Relaxed structures: YInO3

In YInO3, one In atom in 8 was replaced by Ti, Ag or Sb. All runs used one cell of 40 atoms, in which the atoms and the lattice relaxed.

Ti substituting for In in YInO3 (Pnma), 1 in 8, spin-polarized, relaxed in HSE06:
40
Lattice="-5.7839 -0.0048 -5.4682 5.7548 0.0256 -5.4373 -0.0216 -8.082 0.0153" pbc="T T T"
O 0.334 -1.951 -10.155
O -1.088 -7.575 -9.266
O -1.158 -4.688 -9.221
Y 0.341 -6.097 -8.334
Y -0.394 -1.981 -8.069
O -3.308 -6.054 -7.409
O 2.447 -6.04 -7.391
O 1.077 -0.562 -7.161
O 1.093 -3.375 -7.131
O -1.797 -3.391 -6.485
O 3.982 -3.391 -6.472
O -1.82 -0.555 -6.477
O 4.002 -0.532 -6.444
O -0.438 -6.058 -6.244
Y -3.295 -1.977 -5.565
Y 2.503 -1.972 -5.565
In -0.015 0.01 -5.453
In -0.025 -4.031 -5.445
Y -2.554 -6.089 -5.325
Y 3.245 -6.084 -5.325
O 0.388 -2.003 -4.646
O -4.052 -7.529 -4.446
O 1.769 -7.506 -4.413
O -4.032 -4.67 -4.418
O 1.746 -4.67 -4.405
O -1.144 -4.687 -3.759
O -1.128 -7.499 -3.729
O -2.498 -2.021 -3.499
O 3.257 -2.007 -3.481
Y 0.343 -6.081 -2.821
In -2.903 -4.043 -2.726
In 2.867 -4.028 -2.711
In -2.892 -0.002 -2.734
In 2.877 0.013 -2.719
Y -0.392 -1.965 -2.556
O 1.107 -3.373 -1.669
O 1.038 -0.486 -1.624
O -0.385 -6.11 -0.735
In -0.011 -4.041 0.008
Ti 0 0 0

Ti substituting for In in YInO3 (Pnma), 1 in 8, spin-polarized, relaxed in PBEsol:
40
Lattice="-5.7969 -0.0094 -5.4489 5.776 0.0317 -5.4268 -0.0292 -8.0427 0.0164" pbc="T T T"
O 0.328 -1.894 -10.133
O -1.09 -7.553 -9.233
O -1.157 -4.689 -9.198
Y 0.353 -6.09 -8.324
Y -0.406 -1.961 -8.044
O -3.327 -6.019 -7.367
O 2.45 -6.009 -7.36
O 1.069 -0.535 -7.174
O 1.104 -3.326 -7.112
O -1.797 -3.348 -6.467
O 3.998 -3.358 -6.449
O -1.83 -0.542 -6.438
O 4.028 -0.509 -6.397
O -0.455 -6.025 -6.246
Y -3.316 -1.954 -5.553
Y 2.498 -1.95 -5.554
In -0.025 -4.01 -5.43
In -0.01 0.011 -5.438
Y -2.549 -6.07 -5.305
Y 3.266 -6.067 -5.306
O 0.405 -1.995 -4.613
O -4.078 -7.511 -4.462
O 1.78 -7.479 -4.421
O -4.048 -4.663 -4.41
O 1.747 -4.673 -4.392
O -1.119 -7.486 -3.686
O -1.155 -4.694 -3.748
O -2.5 -2.012 -3.499
O 3.277 -2.002 -3.492
Y 0.356 -6.06 -2.815
In -2.913 -4.026 -2.716
In 2.873 -4.006 -2.705
In -2.898 -0.005 -2.724
In 2.888 0.016 -2.713
Y -0.403 -1.931 -2.535
O 1.107 -3.332 -1.661
O 1.039 -0.468 -1.626
O -0.378 -6.126 -0.726
In -0.015 -4.021 0.008
Ti 0 0 0

Ti substituting for In in YInO3 (Pnma), 1 in 8, spin-polarized, relaxed in r2SCAN:
40
Lattice="-5.8149 -0.0024 -5.4783 5.785 0.0303 -5.4467 -0.0234 -8.0538 0.0207" pbc="T T T"
O 0.323 -1.926 -10.178
O -1.097 -7.557 -9.266
O -1.158 -4.66 -9.226
Y 0.348 -6.077 -8.348
Y -0.406 -1.969 -8.085
O -3.322 -6.026 -7.42
O 2.464 -6.013 -7.403
O 1.093 -3.362 -7.15
O 1.073 -0.54 -7.189
O -1.814 -3.379 -6.485
O 3.998 -3.381 -6.471
O -1.835 -0.536 -6.476
O 4.015 -0.508 -6.441
O -0.438 -6.032 -6.252
Y -3.322 -1.959 -5.569
Y 2.507 -1.96 -5.568
In -0.027 -4.013 -5.452
In -0.015 0.014 -5.462
Y -2.56 -6.066 -5.336
Y 3.269 -6.067 -5.335
O 0.385 -1.994 -4.653
O -4.068 -7.518 -4.463
O 1.782 -7.49 -4.428
O -4.051 -4.645 -4.433
O 1.761 -4.647 -4.419
O -1.146 -4.664 -3.754
O -1.126 -7.486 -3.715
O -2.517 -2.013 -3.501
O 3.269 -2 -3.485
Y 0.352 -6.057 -2.819
In -2.919 -4.028 -2.729
In 2.881 -4.012 -2.713
In -2.907 -0.001 -2.739
In 2.892 0.015 -2.723
Y -0.401 -1.949 -2.557
O 1.105 -3.366 -1.678
O 1.044 -0.469 -1.638
O -0.376 -6.1 -0.726
In -0.012 -4.027 0.01
Ti 0 0 0

Ti substituting for In in YInO3 (Pnma), 1 in 8, spin-polarized, relaxed in r2SCAN+D3(BJ):
40
Lattice="-5.808 -0.0055 -5.4652 5.7782 0.0273 -5.4337 -0.0236 -8.0132 0.0162" pbc="T T T"
O 0.32 -1.922 -10.157
O -1.092 -7.53 -9.241
O -1.153 -4.637 -9.2
Y 0.351 -6.053 -8.328
Y -0.409 -1.962 -8.07
O -3.316 -6 -7.406
O 2.463 -5.986 -7.388
O 1.068 -0.535 -7.178
O 1.089 -3.351 -7.139
O -1.817 -3.374 -6.464
O 3.988 -3.377 -6.451
O -1.835 -0.533 -6.457
O 4.009 -0.509 -6.423
O -0.435 -6.004 -6.239
Y -3.323 -1.954 -5.556
Y 2.499 -1.957 -5.555
In -0.027 -3.996 -5.441
In -0.015 0.011 -5.449
Y -2.553 -6.034 -5.327
Y 3.269 -6.037 -5.327
O 0.381 -1.987 -4.644
O -4.063 -7.482 -4.46
O 1.782 -7.458 -4.426
O -4.042 -4.614 -4.431
O 1.764 -4.618 -4.419
O -1.121 -7.456 -3.704
O -1.142 -4.641 -3.744
O -2.516 -2.005 -3.495
O 3.263 -1.992 -3.477
Y 0.356 -6.029 -2.813
In -2.916 -4.009 -2.725
In 2.877 -3.993 -2.709
In -2.904 -0.003 -2.733
In 2.889 0.014 -2.717
Y -0.405 -1.939 -2.555
O 1.1 -3.354 -1.683
O 1.039 -0.461 -1.642
O -0.373 -6.07 -0.726
In -0.012 -4.007 0.008
Ti 0 0 0

Ag substituting for In in YInO3 (Pnma), 1 in 8, relaxed in HSE06:
40
Lattice="-5.7355 0.085 -5.4501 5.7089 0.0834 -5.4219 0.001 -8.3376 0.127" pbc="T T T"
O 0.484 -2.17 -9.92
O -1.101 -7.545 -9.178
O -1.171 -4.71 -9.125
Y 0.345 -6.098 -8.233
Y -0.358 -2.019 -7.96
O -3.276 -6.165 -7.307
O 2.42 -6.183 -7.294
O 1.149 -0.593 -7.068
O 1.111 -3.448 -7.036
O 3.98 -3.266 -6.455
O -1.786 -0.461 -6.469
O -1.742 -3.356 -6.436
O 4.011 -0.414 -6.399
O -0.413 -6.163 -6.135
Y -3.267 -1.939 -5.529
Y 2.492 -1.922 -5.517
In -0.013 -4.085 -5.373
In -0.013 0.084 -5.436
Y -2.517 -6.247 -5.228
Y 3.241 -6.23 -5.216
O 0.387 -2.006 -4.61
O -4.037 -7.755 -4.346
O 1.76 -7.708 -4.276
O -4.005 -4.903 -4.29
O 1.717 -4.813 -4.309
O -1.175 -7.576 -3.677
O -1.137 -4.721 -3.709
O -2.446 -1.986 -3.451
O 3.251 -2.004 -3.438
Y 0.332 -6.15 -2.785
In -2.867 -4.126 -2.662
In -2.868 0.042 -2.725
In 2.854 0.042 -2.711
In 2.855 -4.127 -2.647
Y -0.371 -2.072 -2.512
O 1.145 -3.459 -1.62
O 1.075 -0.624 -1.567
O -0.509 -6 -0.825
Ag 0 0 0
In 0.001 -4.169 0.064

Ag substituting for In in YInO3 (Pnma), 1 in 8, relaxed in PBEsol:
40
Lattice="-5.7443 0.0818 -5.4403 5.7199 0.0859 -5.4144 -0.0031 -8.3025 0.1268" pbc="T T T"
O 0.482 -2.144 -9.899
O -1.104 -7.519 -9.145
O -1.169 -4.704 -9.108
Y 0.355 -6.08 -8.224
Y -0.371 -2.002 -7.947
O -3.286 -6.133 -7.287
O 2.42 -6.147 -7.272
O 1.145 -0.591 -7.068
O 1.11 -3.416 -7.029
O -1.75 -3.332 -6.417
O 3.986 -3.247 -6.437
O -1.797 -0.46 -6.446
O 4.003 -0.415 -6.386
O -0.418 -6.139 -6.138
Y -3.285 -1.929 -5.523
Y 2.485 -1.914 -5.511
In -0.014 -4.067 -5.364
In -0.012 0.084 -5.427
Y -2.512 -6.221 -5.217
Y 3.258 -6.206 -5.205
O 0.391 -1.995 -4.59
O -4.03 -7.72 -4.342
O 1.77 -7.674 -4.282
O -4.014 -4.888 -4.291
O 1.722 -4.802 -4.311
O -1.173 -7.544 -3.66
O -1.137 -4.718 -3.699
O -2.448 -1.988 -3.456
O 3.258 -2.001 -3.441
Y 0.343 -6.132 -2.781
In -2.874 -4.11 -2.657
In -2.872 0.041 -2.72
In 2.86 0.043 -2.707
In 2.858 -4.108 -2.644
Y -0.383 -2.055 -2.504
O 1.141 -3.431 -1.62
O 1.077 -0.616 -1.583
O -0.51 -5.991 -0.829
Ag 0 0 0
In -0.002 -4.151 0.063

Ag substituting for In in YInO3 (Pnma), 1 in 8, relaxed in r2SCAN:
40
Lattice="-5.768 0.078 -5.4646 5.7424 0.0798 -5.4375 -0.0014 -8.296 0.1199" pbc="T T T"
O 0.476 -2.149 -9.957
O -1.104 -7.535 -9.18
O -1.17 -4.689 -9.148
Y 0.354 -6.075 -8.255
Y -0.368 -2.008 -7.993
O -3.288 -6.134 -7.337
O 2.442 -6.147 -7.323
O 1.106 -3.445 -7.074
O 1.147 -0.582 -7.1
O 3.997 -3.267 -6.464
O -1.803 -0.456 -6.477
O -1.763 -3.36 -6.443
O 4.011 -0.407 -6.414
O -0.408 -6.14 -6.153
Y -3.293 -1.933 -5.542
Y 2.498 -1.924 -5.529
In -0.013 0.079 -5.451
In -0.014 -4.069 -5.391
Y -2.525 -6.214 -5.253
Y 3.266 -6.205 -5.24
O 0.381 -1.998 -4.629
O -4.038 -7.731 -4.369
O 1.776 -7.682 -4.305
O -4.024 -4.871 -4.318
O 1.736 -4.778 -4.339
O -1.174 -7.556 -3.682
O -1.133 -4.693 -3.709
O -2.469 -1.991 -3.46
O 3.261 -2.004 -3.445
Y 0.341 -6.13 -2.789
In -2.885 -4.109 -2.672
In 2.87 -4.108 -2.659
In -2.884 0.039 -2.732
In 2.871 0.04 -2.719
Y -0.381 -2.063 -2.527
O 1.143 -3.449 -1.634
O 1.077 -0.603 -1.602
O -0.503 -5.989 -0.825
Ag 0 0 0
In -0.001 -4.148 0.06

Ag substituting for In in YInO3 (Pnma), 1 in 8, relaxed in r2SCAN+D3(BJ):
40
Lattice="-5.7617 0.0758 -5.4518 5.7377 0.0786 -5.4264 -0.0021 -8.2392 0.1179" pbc="T T T"
O 0.472 -2.127 -9.938
O -1.093 -7.501 -9.149
O -1.164 -4.659 -9.126
Y 0.359 -6.036 -8.235
Y -0.372 -1.992 -7.979
O -3.28 -6.09 -7.323
O 2.444 -6.101 -7.309
O 1.099 -3.427 -7.067
O 1.142 -0.572 -7.092
O -1.806 -0.448 -6.456
O -1.766 -3.344 -6.422
O 3.991 -3.249 -6.445
O 3.999 -0.396 -6.392
O -0.404 -6.101 -6.14
Y -3.294 -1.919 -5.528
Y 2.491 -1.912 -5.515
In -0.013 -4.042 -5.38
In -0.012 0.077 -5.439
Y -2.518 -6.173 -5.245
Y 3.268 -6.165 -5.232
O 0.378 -1.984 -4.621
O -4.025 -7.689 -4.369
O 1.78 -7.637 -4.304
O -4.017 -4.835 -4.315
O 1.74 -4.741 -4.338
O -1.168 -7.513 -3.668
O -1.125 -4.657 -3.694
O -2.47 -1.984 -3.452
O 3.254 -1.995 -3.437
Y 0.346 -6.093 -2.781
In -2.882 -4.082 -2.667
In 2.868 -4.08 -2.654
In -2.881 0.038 -2.726
In 2.869 0.039 -2.713
Y -0.385 -2.049 -2.525
O 1.138 -3.426 -1.634
O 1.067 -0.584 -1.612
O -0.498 -5.957 -0.823
Ag 0 0 0
In -0.001 -4.12 0.059

Sb substituting for In in YInO3 (Pnma), 1 in 8, relaxed in HSE06:
40
Lattice="-5.7973 0.0078 -5.4885 5.7942 -0.0252 -5.4852 0.0234 -8.2325 -0.013" pbc="T T T"
O 0.449 -2.141 -10.151
O -1.114 -4.745 -9.274
O -1.143 -7.537 -9.244
Y 0.388 -6.15 -8.346
Y -0.365 -2.097 -8.075
O -3.318 -6.177 -7.43
O 2.5 -6.182 -7.427
O 1.125 -3.525 -7.192
O 1.107 -0.654 -7.188
O 3.992 -0.709 -6.581
O -1.761 -3.514 -6.545
O 4.016 -3.512 -6.533
O -1.773 -0.659 -6.529
O -0.388 -6.174 -6.269
Y -3.241 -2.107 -5.639
Y 2.524 -2.1 -5.627
In 0.01 -4.125 -5.493
In -0.002 -0.009 -5.487
Y -2.504 -6.15 -5.36
Y 3.261 -6.143 -5.348
O 0.408 -2.076 -4.717
O 1.793 -7.591 -4.458
O -3.996 -4.738 -4.454
O -3.971 -7.541 -4.406
O 1.781 -4.736 -4.442
O -1.087 -7.596 -3.799
O -1.105 -4.725 -3.795
O -2.48 -2.068 -3.56
O 3.338 -2.073 -3.557
Y 0.385 -6.153 -2.912
In -2.887 -4.112 -2.751
In 2.909 -4.129 -2.749
In -2.899 0.004 -2.744
In 2.897 -0.013 -2.743
Y -0.368 -2.1 -2.641
O 1.134 -3.505 -1.712
O 1.163 -0.713 -1.743
O -0.429 -6.109 -0.836
In 0.012 -4.116 -0.007
Sb 0 0 0

Sb substituting for In in YInO3 (Pnma), 1 in 8, relaxed in PBEsol:
40
Lattice="-5.8058 0.0071 -5.4782 5.8032 -0.0248 -5.4754 0.0227 -8.2007 -0.0133" pbc="T T T"
O 0.453 -2.127 -10.121
O -1.139 -7.506 -9.224
O -1.11 -4.734 -9.249
Y 0.4 -6.127 -8.334
Y -0.377 -2.088 -8.057
O -3.328 -6.153 -7.405
O 2.499 -6.16 -7.402
O 1.119 -3.509 -7.191
O 1.106 -0.659 -7.182
O 4 -0.715 -6.562
O -1.769 -3.498 -6.524
O 4.014 -3.5 -6.509
O -1.781 -0.664 -6.509
O -0.395 -6.151 -6.271
Y -3.258 -2.101 -5.631
Y 2.517 -2.092 -5.618
In 0.01 -4.109 -5.483
In -0.001 -0.009 -5.477
Y -2.497 -6.126 -5.349
Y 3.278 -6.118 -5.336
O 0.415 -2.067 -4.696
O 1.801 -7.555 -4.457
O -3.994 -4.719 -4.458
O -3.98 -7.503 -4.405
O 1.789 -4.721 -4.443
O -1.086 -7.56 -3.785
O -1.099 -4.709 -3.776
O -2.479 -2.058 -3.565
O 3.348 -2.065 -3.562
Y 0.397 -6.13 -2.91
In -2.892 -4.097 -2.746
In 2.913 -4.113 -2.744
In -2.903 0.004 -2.739
In 2.902 -0.012 -2.738
Y -0.38 -2.092 -2.633
O 1.13 -3.485 -1.718
O 1.159 -0.713 -1.743
O -0.433 -6.091 -0.846
In 0.011 -4.1 -0.007
Sb 0 0 0

Sb substituting for In in YInO3 (Pnma), 1 in 8, relaxed in r2SCAN:
40
Lattice="-5.8276 0.0094 -5.5028 5.8238 -0.0218 -5.4988 0.0223 -8.1978 -0.0094" pbc="T T T"
O 0.448 -2.129 -10.173
O -1.142 -7.512 -9.252
O -1.113 -4.711 -9.285
Y 0.396 -6.12 -8.358
Y -0.374 -2.085 -8.099
O -3.33 -6.148 -7.452
O 2.518 -6.154 -7.448
O 1.12 -3.521 -7.222
O 1.102 -0.636 -7.22
O 4.001 -0.688 -6.582
O -1.779 -3.507 -6.548
O 4.027 -3.503 -6.535
O -1.793 -0.639 -6.531
O -0.385 -6.146 -6.278
Y -3.265 -2.093 -5.645
Y 2.531 -2.085 -5.631
In 0.009 -4.105 -5.505
In -0.002 -0.006 -5.501
Y -2.512 -6.125 -5.38
Y 3.283 -6.117 -5.366
O 0.404 -2.064 -4.733
O 1.812 -7.572 -4.48
O -4.009 -4.708 -4.476
O 1.798 -4.704 -4.463
O -3.983 -7.523 -4.429
O -1.084 -7.574 -3.791
O -1.102 -4.689 -3.789
O -2.499 -2.056 -3.562
O 3.349 -2.063 -3.559
Y 0.392 -6.125 -2.912
In -2.903 -4.094 -2.756
In 2.923 -4.11 -2.754
In -2.914 0.005 -2.751
Y -0.377 -2.09 -2.653
In 2.912 -0.011 -2.749
O 1.16 -0.698 -1.758
O 1.131 -3.499 -1.726
O -0.43 -6.081 -0.838
In 0.011 -4.099 -0.005
Sb 0 0 0

Sb substituting for In in YInO3 (Pnma), 1 in 8, relaxed in r2SCAN+D3(BJ):
40
Lattice="-5.8221 0.0096 -5.4903 5.8179 -0.0201 -5.4859 0.0213 -8.1491 -0.008" pbc="T T T"
O 0.447 -2.114 -10.147
O -1.109 -4.678 -9.258
O -1.137 -7.472 -9.223
Y 0.399 -6.083 -8.336
Y -0.378 -2.071 -8.081
O -3.326 -6.11 -7.435
O 2.517 -6.117 -7.432
O 1.115 -3.504 -7.21
O 1.096 -0.624 -7.21
O 3.992 -0.675 -6.559
O -1.781 -3.489 -6.527
O 4.019 -3.484 -6.513
O -1.798 -0.626 -6.509
O -0.383 -6.109 -6.261
Y -3.266 -2.079 -5.629
Y 2.524 -2.07 -5.615
In 0.009 -4.08 -5.492
In -0.002 -0.005 -5.488
Y -2.506 -6.09 -5.37
Y 3.283 -6.081 -5.355
O 0.4 -2.051 -4.723
O 1.815 -7.534 -4.476
O -4.002 -4.676 -4.471
O 1.798 -4.671 -4.457
O -3.975 -7.485 -4.425
O -1.078 -7.536 -3.774
O -1.098 -4.655 -3.774
O -2.5 -2.043 -3.552
O 3.343 -2.049 -3.549
Y 0.395 -6.089 -2.903
In -2.9 -4.07 -2.749
In 2.92 -4.085 -2.747
In -2.911 0.005 -2.745
In 2.909 -0.01 -2.743
Y -0.382 -2.077 -2.649
O 1.154 -0.688 -1.761
O 1.126 -3.482 -1.726
O -0.429 -6.045 -0.837
In 0.011 -4.075 -0.004
Sb 0 0 0
